Relaxed structures: Cd0.25Mg0.75S0.4375Se0.5625/Hg0.25Mg0.75Se on Hg0.25Mg0.75Se(001)

Each layer is strained to the substrate's lattice, and an alloy is one quasirandom cell.

Bulk Cd0.25Mg0.75S0.4375Se0.5625, strained in its (001) plane (4 Cd, 12 Mg, 7 S and 9 Se atoms), relaxed in r2SCAN+rVV10:
32
Lattice="8.4726 0 0 0 8.4726 0 0 0 11.2836" pbc="T T T"
Mg 4.318 4.245 0.608
Mg 8.41 4.256 0.75
Mg 4.236 8.462 0.705
Mg 8.471 8.463 0.817
Se 2.164 4.27 2.038
S 6.323 4.281 2.042
S 2.145 8.416 2.033
S 6.326 8.42 2.03
Cd 6.308 2.108 3.413
Mg 6.352 6.356 3.369
Cd 2.172 2.049 3.492
Mg 2.119 6.414 3.465
Se 4.271 6.427 4.845
S 4.268 2.039 4.94
Se 8.438 6.377 4.88
Se 8.448 2.098 4.978
Mg 4.323 0.032 6.348
Cd 4.258 4.206 6.282
Mg 8.445 4.265 6.352
Mg 8.389 8.446 6.421
Se 2.149 8.42 7.729
S 6.324 0.008 7.797
Se 2.093 4.291 7.795
Se 6.374 4.239 7.869
Mg 6.278 2.036 9.215
Mg 6.278 6.451 9.21
Cd 2.163 2.099 9.267
Mg 2.198 6.378 9.28
S 4.26 6.384 10.62
Se 8.454 6.386 10.601
S 4.304 2.088 10.677
Se 8.393 2.095 10.673

A superlattice of the two layers (6 Cd, 7 Hg, 35 Mg, 11 S and 37 Se atoms), relaxed in r2SCAN:
96
Lattice="8.4726 0 0 0 8.4726 0 0 0 34.8938" pbc="T T T"
Mg 4.306 4.236 0.7
Mg 8.409 4.228 0.695
Mg 4.246 8.455 0.729
Mg 8.471 8.467 0.719
S 2.116 8.42 1.999
S 6.364 8.424 2.017
Se 2.12 4.273 2.055
S 6.359 4.275 2.061
Cd 6.33 2.099 3.43
Mg 6.373 6.364 3.371
Cd 2.152 2.039 3.494
Mg 2.101 6.435 3.452
Se 4.266 6.444 4.82
S 4.263 2.041 4.931
Se 8.443 6.383 4.897
Se 8.453 2.092 5.014
Mg 4.319 0.041 6.344
Cd 4.255 4.219 6.27
Mg 8.454 4.269 6.362
Mg 8.389 8.441 6.445
Se 2.152 8.417 7.734
S 6.317 0.004 7.793
Se 2.097 4.294 7.803
Se 6.375 4.237 7.862
Mg 6.29 2.032 9.203
Mg 6.285 6.447 9.198
Cd 2.161 2.096 9.277
Mg 2.188 6.38 9.284
S 4.264 6.393 10.6
Se 8.448 6.398 10.61
S 4.318 2.083 10.67
Se 8.387 2.081 10.69
Mg 4.318 4.255 11.861
Mg 8.394 4.259 12.025
Mg 4.245 8.455 11.983
Mg 8.467 8.455 12.141
Se 2.171 4.289 13.277
S 6.3 4.3 13.307
S 2.166 8.424 13.335
S 6.308 8.417 13.346
Cd 6.259 2.132 14.696
Mg 6.303 6.349 14.677
Mg 2.161 6.405 14.738
Cd 2.216 2.087 14.763
Se 8.45 6.274 16.09
Se 8.452 2.193 16.177
Se 4.255 6.356 16.218
S 4.262 2.12 16.294
Mg 4.271 0.049 17.619
Mg 4.266 4.191 17.631
Mg 8.443 4.261 17.685
Hg 8.404 8.444 17.656
Se 2.175 0.003 19.1
Se 2.13 4.232 19.05
Se 6.255 0.005 19.239
Se 6.342 4.228 19.158
Mg 6.349 6.333 20.637
Hg 2.125 2.128 20.704
Mg 6.358 2.137 20.66
Hg 2.143 6.342 20.699
Se 4.322 2.124 22.23
Se 8.397 2.121 22.22
Se 4.335 6.35 22.219
Se 8.394 6.352 22.188
Mg 4.259 4.241 23.663
Mg 8.452 4.246 23.658
Mg 4.261 8.469 23.662
Mg 8.455 8.464 23.655
Se 6.352 4.238 25.145
Se 2.122 4.326 25.064
Se 2.121 8.397 25.078
Se 6.359 8.463 25.153
Hg 2.147 2.131 26.605
Mg 6.345 2.117 26.585
Mg 6.337 6.347 26.611
Mg 2.13 6.355 26.64
Se 8.46 6.266 28.049
Se 8.403 2.191 28.1
Se 4.244 6.346 28.108
Se 4.326 2.12 28.163
Mg 4.275 4.248 29.605
Mg 8.443 4.246 29.63
Mg 4.254 8.453 29.576
Hg 8.415 8.454 29.592
Se 2.128 4.228 31.005
Se 6.354 4.233 31.127
Se 2.167 8.47 31.059
Se 6.258 8.459 31.172
Mg 6.351 2.117 32.597
Mg 6.359 6.339 32.601
Hg 2.125 2.131 32.664
Hg 2.124 6.331 32.655
Se 4.329 2.105 34.183
Se 8.387 2.105 34.159
Se 4.328 6.351 34.163
Se 8.393 6.353 34.155
